Relaxed structures from a DFT study of BOC(CH3)(CHC(CH3)(O)) adsorbed on Rh(111)

They can include metastable forms and reference structures, such as a clean host or a free molecule. Learned potentials proposed many of the starting structures, and made any amorphous part.

A slab (BC5H7O2Rh64), relaxed in rev-vdW-DF2 with the first 32 atoms held:
79
Lattice="10.7803 0 0 -5.3901 9.336 0 0 0 25" pbc="T T F"
Rh 0 1.556 6
Rh 2.695 1.556 6
Rh 5.39 1.556 6
Rh 8.085 1.556 6
Rh -1.347 3.89 6
Rh 1.347 3.89 6
Rh 4.043 3.89 6
Rh 6.738 3.89 6
Rh -2.695 6.224 6
Rh 0 6.224 6
Rh 2.695 6.224 6
Rh 5.39 6.224 6
Rh -4.043 8.558 6
Rh -1.348 8.558 6
Rh 1.348 8.558 6
Rh 4.043 8.558 6
Rh 1.347 0.778 8.2
Rh 4.043 0.778 8.2
Rh 6.738 0.778 8.2
Rh 9.433 0.778 8.2
Rh 0 3.112 8.2
Rh 2.695 3.112 8.2
Rh 5.39 3.112 8.2
Rh 8.085 3.112 8.2
Rh -1.347 5.446 8.2
Rh 1.347 5.446 8.2
Rh 4.043 5.446 8.2
Rh 6.738 5.446 8.2
Rh -2.695 7.78 8.2
Rh 0 7.78 8.2
Rh 2.695 7.78 8.2
Rh 5.39 7.78 8.2
Rh -0.002 0.03 10.38
Rh 2.689 0.004 10.375
Rh 5.372 0.002 10.364
Rh 8.078 0.006 10.367
Rh -1.344 2.335 10.371
Rh 1.346 2.328 10.357
Rh 4.032 2.323 10.366
Rh 6.731 2.332 10.363
Rh -2.675 4.66 10.397
Rh -0.015 4.661 10.394
Rh 2.678 4.661 10.371
Rh 5.388 4.669 10.356
Rh -4.037 7.001 10.352
Rh -1.36 7.009 10.367
Rh 1.333 7.001 10.362
Rh 4.037 7.009 10.359
Rh 8.05 1.539 12.521
Rh 5.399 1.566 12.523
Rh 4.065 3.918 12.513
Rh 6.714 3.897 12.523
Rh -2.715 6.216 12.533
Rh 2.69 6.24 12.521
Rh 5.379 6.229 12.528
Rh -0.023 6.257 12.536
Rh 1.325 8.557 12.534
Rh 4.02 8.553 12.524
Rh -0.009 1.563 12.641
Rh 2.714 1.621 12.634
Rh -1.382 3.889 12.627
Rh 1.363 3.939 12.552
Rh -4.114 8.517 12.552
Rh -1.341 8.55 12.638
B -2.782 9.284 13.942
C 1.016 2.533 14.419
H 1.146 3.662 14.497
O -1.262 3.211 14.57
C 2.293 1.849 14.714
C -0.388 2.219 14.715
O 2.253 0.47 15.164
H 3.405 3.652 15.188
H 8.983 0.763 15.412
H 4.295 2.126 15.465
C 3.311 2.61 15.53
H -0.079 0.294 15.662
C 9.989 1.127 15.669
H 2.991 2.612 16.588
H -0.834 1.552 16.687

A slab (BC5H7O2Rh64), relaxed in rev-vdW-DF2 with the first 32 atoms held:
79
Lattice="10.7803 0 0 -5.3901 9.336 0 0 0 25" pbc="T T F"
Rh 0 1.556 6
Rh 2.695 1.556 6
Rh 5.39 1.556 6
Rh 8.085 1.556 6
Rh -1.347 3.89 6
Rh 1.347 3.89 6
Rh 4.043 3.89 6
Rh 6.738 3.89 6
Rh -2.695 6.224 6
Rh 0 6.224 6
Rh 2.695 6.224 6
Rh 5.39 6.224 6
Rh -4.043 8.558 6
Rh -1.348 8.558 6
Rh 1.348 8.558 6
Rh 4.043 8.558 6
Rh 1.347 0.778 8.2
Rh 4.043 0.778 8.2
Rh 6.738 0.778 8.2
Rh 9.433 0.778 8.2
Rh 0 3.112 8.2
Rh 2.695 3.112 8.2
Rh 5.39 3.112 8.2
Rh 8.085 3.112 8.2
Rh -1.347 5.446 8.2
Rh 1.347 5.446 8.2
Rh 4.043 5.446 8.2
Rh 6.738 5.446 8.2
Rh -2.695 7.78 8.2
Rh 0 7.78 8.2
Rh 2.695 7.78 8.2
Rh 5.39 7.78 8.2
Rh 1.337 7.013 10.336
Rh 1.349 2.336 10.364
Rh 4.034 2.329 10.357
Rh 6.725 2.341 10.36
Rh 9.425 2.336 10.353
Rh -2.704 4.702 10.399
Rh 0.003 4.671 10.359
Rh 2.703 4.675 10.38
Rh 5.381 4.685 10.395
Rh -4.044 7.016 10.363
Rh -1.351 7.012 10.354
Rh 4.044 6.996 10.373
Rh -2.717 9.33 10.392
Rh -0.032 9.327 10.406
Rh 2.701 9.328 10.36
Rh 5.393 9.329 10.367
Rh 8.08 1.549 12.521
Rh -0.014 1.569 12.523
Rh 2.694 1.592 12.524
Rh 5.38 1.564 12.53
Rh 6.769 3.842 12.531
Rh -1.332 3.87 12.519
Rh 1.331 3.878 12.537
Rh 0.054 6.203 12.513
Rh 1.361 8.556 12.522
Rh 4.008 8.597 12.524
Rh 4.041 3.885 12.632
Rh -2.616 6.218 12.551
Rh 2.667 6.232 12.591
Rh -1.324 8.539 12.59
Rh 5.49 6.177 12.651
Rh -4.1 8.584 12.659
B 3.967 5.554 13.996
O -2.27 7.508 14.314
C -3.372 8.243 14.639
C 6.093 7.637 14.702
C 5.796 6.204 14.752
H 3.122 0.714 15.066
H 6.514 4.198 15.109
H 5.301 8.281 15.099
H -2.987 5.452 15.194
O 4.445 5.906 15.228
C 6.742 5.235 15.415
C 2.299 0.117 15.495
H 1.409 0.753 15.592
H 6.582 5.299 16.507
H -2.779 9.117 16.5

A slab (BC5H7O2Rh64), relaxed in rev-vdW-DF2 with the first 32 atoms held:
79
Lattice="10.7803 0 0 -5.3901 9.336 0 0 0 25" pbc="T T F"
Rh 0 1.556 6
Rh 2.695 1.556 6
Rh 5.39 1.556 6
Rh 8.085 1.556 6
Rh -1.347 3.89 6
Rh 1.347 3.89 6
Rh 4.043 3.89 6
Rh 6.738 3.89 6
Rh -2.695 6.224 6
Rh 0 6.224 6
Rh 2.695 6.224 6
Rh 5.39 6.224 6
Rh -4.043 8.558 6
Rh -1.348 8.558 6
Rh 1.348 8.558 6
Rh 4.043 8.558 6
Rh 1.347 0.778 8.2
Rh 4.043 0.778 8.2
Rh 6.738 0.778 8.2
Rh 9.433 0.778 8.2
Rh 0 3.112 8.2
Rh 2.695 3.112 8.2
Rh 5.39 3.112 8.2
Rh 8.085 3.112 8.2
Rh -1.347 5.446 8.2
Rh 1.347 5.446 8.2
Rh 4.043 5.446 8.2
Rh 6.738 5.446 8.2
Rh -2.695 7.78 8.2
Rh 0 7.78 8.2
Rh 2.695 7.78 8.2
Rh 5.39 7.78 8.2
Rh 4.043 6.996 10.35
Rh 2.69 0.004 10.359
Rh 5.387 0.006 10.365
Rh 8.083 0.01 10.374
Rh 10.775 0.005 10.365
Rh -1.349 2.343 10.354
Rh 1.334 2.328 10.383
Rh 4.03 2.342 10.367
Rh 6.751 2.329 10.391
Rh -2.677 4.654 10.389
Rh 0.007 4.663 10.375
Rh 2.679 4.662 10.39
Rh 5.388 4.663 10.359
Rh -1.346 6.995 10.359
Rh 1.34 6.994 10.359
Rh 6.731 6.991 10.363
Rh 2.701 1.518 12.52
Rh 5.381 1.563 12.535
Rh 6.7 3.913 12.53
Rh 5.395 6.236 12.528
Rh -2.716 6.255 12.528
Rh -0.026 6.28 12.521
Rh -4.043 8.547 12.523
Rh 4.038 8.52 12.511
Rh -1.353 8.567 12.526
Rh 1.337 8.569 12.528
Rh -0.043 1.519 12.558
Rh 8.092 1.569 12.586
Rh 1.309 3.825 12.646
Rh 4.062 3.885 12.62
Rh 2.682 6.282 12.582
Rh -1.371 3.971 12.661
B 2.682 4.766 13.957
O 9.493 1.822 14.326
C -1.37 3.148 14.638
C -0.182 3.981 14.706
C 1.202 3.523 14.758
H 2.577 1.884 15.06
H 7.302 3.092 15.1
H -0.344 4.995 15.084
H 0.849 1.418 15.205
O 2.152 4.534 15.203
C 1.578 2.212 15.4
C 8.234 3.511 15.513
H -2.652 4.6 15.604
H 1.645 2.383 16.49
H 8.387 3.08 16.519

A slab (BC5H7O2Rh64), relaxed in rev-vdW-DF2 with the first 32 atoms held:
79
Lattice="10.7803 0 0 -5.3901 9.336 0 0 0 25" pbc="T T F"
Rh 0 1.556 6
Rh 2.695 1.556 6
Rh 5.39 1.556 6
Rh 8.085 1.556 6
Rh -1.347 3.89 6
Rh 1.347 3.89 6
Rh 4.043 3.89 6
Rh 6.738 3.89 6
Rh -2.695 6.224 6
Rh 0 6.224 6
Rh 2.695 6.224 6
Rh 5.39 6.224 6
Rh -4.043 8.558 6
Rh -1.348 8.558 6
Rh 1.348 8.558 6
Rh 4.043 8.558 6
Rh 1.347 0.778 8.2
Rh 4.043 0.778 8.2
Rh 6.738 0.778 8.2
Rh 9.433 0.778 8.2
Rh 0 3.112 8.2
Rh 2.695 3.112 8.2
Rh 5.39 3.112 8.2
Rh 8.085 3.112 8.2
Rh -1.347 5.446 8.2
Rh 1.347 5.446 8.2
Rh 4.043 5.446 8.2
Rh 6.738 5.446 8.2
Rh -2.695 7.78 8.2
Rh 0 7.78 8.2
Rh 2.695 7.78 8.2
Rh 5.39 7.78 8.2
Rh -1.354 7.01 10.342
Rh 2.685 0.005 10.364
Rh 5.372 0.008 10.362
Rh 8.08 0.001 10.36
Rh -1.349 2.338 10.367
Rh 6.729 2.345 10.358
Rh 1.347 2.357 10.395
Rh 4.036 2.364 10.394
Rh 0.002 4.67 10.37
Rh 2.699 4.669 10.354
Rh 5.387 4.682 10.375
Rh 8.07 4.676 10.36
Rh 1.346 7.002 10.366
Rh 4.024 6.999 10.381
Rh 6.718 7.002 10.389
Rh 5.384 9.33 10.366
Rh 2.684 1.529 12.526
Rh 5.405 1.54 12.529
Rh -0.001 1.554 12.532
Rh 8.084 1.561 12.527
Rh -1.356 3.887 12.528
Rh 6.769 3.859 12.522
Rh -0.047 6.253 12.515
Rh -1.343 8.569 12.526
Rh 1.324 8.575 12.522
Rh 3.998 8.594 12.519
Rh 1.357 3.9 12.583
Rh -2.651 6.198 12.582
Rh 2.628 6.213 12.554
Rh 5.298 6.235 12.63
Rh -4.049 8.577 12.622
Rh 4.104 3.842 12.689
B -3.981 6.91 13.955
O 2.234 4.983 14.327
C 3.328 4.237 14.656
C 4.651 4.821 14.719
C 4.969 6.25 14.736
H 2.196 2.451 15.1
H 5.432 4.173 15.13
H 4.278 8.271 15.069
O 6.325 6.552 15.191
H 2.982 7.035 15.182
C 4.037 7.241 15.389
C 3.026 3.039 15.524
H 3.907 2.391 15.63
H 2.719 3.391 16.524
H 4.208 7.191 16.481

A slab (BC5H7O2Rh64), relaxed in rev-vdW-DF2 with the first 32 atoms held:
79
Lattice="10.7803 0 0 -5.3901 9.336 0 0 0 25" pbc="T T F"
Rh 0 1.556 6
Rh 2.695 1.556 6
Rh 5.39 1.556 6
Rh 8.085 1.556 6
Rh -1.347 3.89 6
Rh 1.347 3.89 6
Rh 4.043 3.89 6
Rh 6.738 3.89 6
Rh -2.695 6.224 6
Rh 0 6.224 6
Rh 2.695 6.224 6
Rh 5.39 6.224 6
Rh -4.043 8.558 6
Rh -1.348 8.558 6
Rh 1.348 8.558 6
Rh 4.043 8.558 6
Rh 1.347 0.778 8.2
Rh 4.043 0.778 8.2
Rh 6.738 0.778 8.2
Rh 9.433 0.778 8.2
Rh 0 3.112 8.2
Rh 2.695 3.112 8.2
Rh 5.39 3.112 8.2
Rh 8.085 3.112 8.2
Rh -1.347 5.446 8.2
Rh 1.347 5.446 8.2
Rh 4.043 5.446 8.2
Rh 6.738 5.446 8.2
Rh -2.695 7.78 8.2
Rh 0 7.78 8.2
Rh 2.695 7.78 8.2
Rh 5.39 7.78 8.2
Rh 6.734 7.003 10.346
Rh 2.683 0.006 10.357
Rh 5.401 0.009 10.359
Rh 1.339 2.334 10.363
Rh 4.045 2.338 10.35
Rh 6.731 2.34 10.366
Rh 9.423 2.332 10.363
Rh -0.006 4.671 10.364
Rh 2.701 4.687 10.385
Rh 5.382 4.676 10.386
Rh 8.065 4.671 10.368
Rh -1.351 7.004 10.356
Rh 1.362 7 10.374
Rh 4.04 7.003 10.387
Rh 2.708 9.328 10.391
Rh 5.371 9.325 10.383
Rh -0.026 1.563 12.528
Rh 2.691 1.571 12.529
Rh 5.376 1.552 12.528
Rh 8.072 1.579 12.539
Rh -1.367 3.893 12.532
Rh 1.322 3.87 12.526
Rh -2.668 6.238 12.512
Rh -0.032 6.226 12.519
Rh -4.015 8.604 12.511
Rh -1.352 8.574 12.515
Rh 1.311 8.593 12.517
Rh 3.992 3.865 12.582
Rh 6.74 3.882 12.639
Rh 2.639 6.227 12.573
Rh 5.44 6.303 12.594
Rh 4.037 8.542 12.749
B 5.256 4.717 13.963
O 2.498 6.52 14.597
C 5.518 6.664 14.68
C 4.534 7.776 14.783
C 3.116 7.615 14.927
H -3.152 6.258 15.034
H -3.574 8.001 15.02
O 5.125 5.335 15.176
C -3.926 6.996 15.309
H 4.94 8.673 15.266
H 1.324 8.762 15.27
C 2.32 8.617 15.721
H 8.22 0.248 15.804
H 6.741 6.967 16.409
H 2.166 8.201 16.732
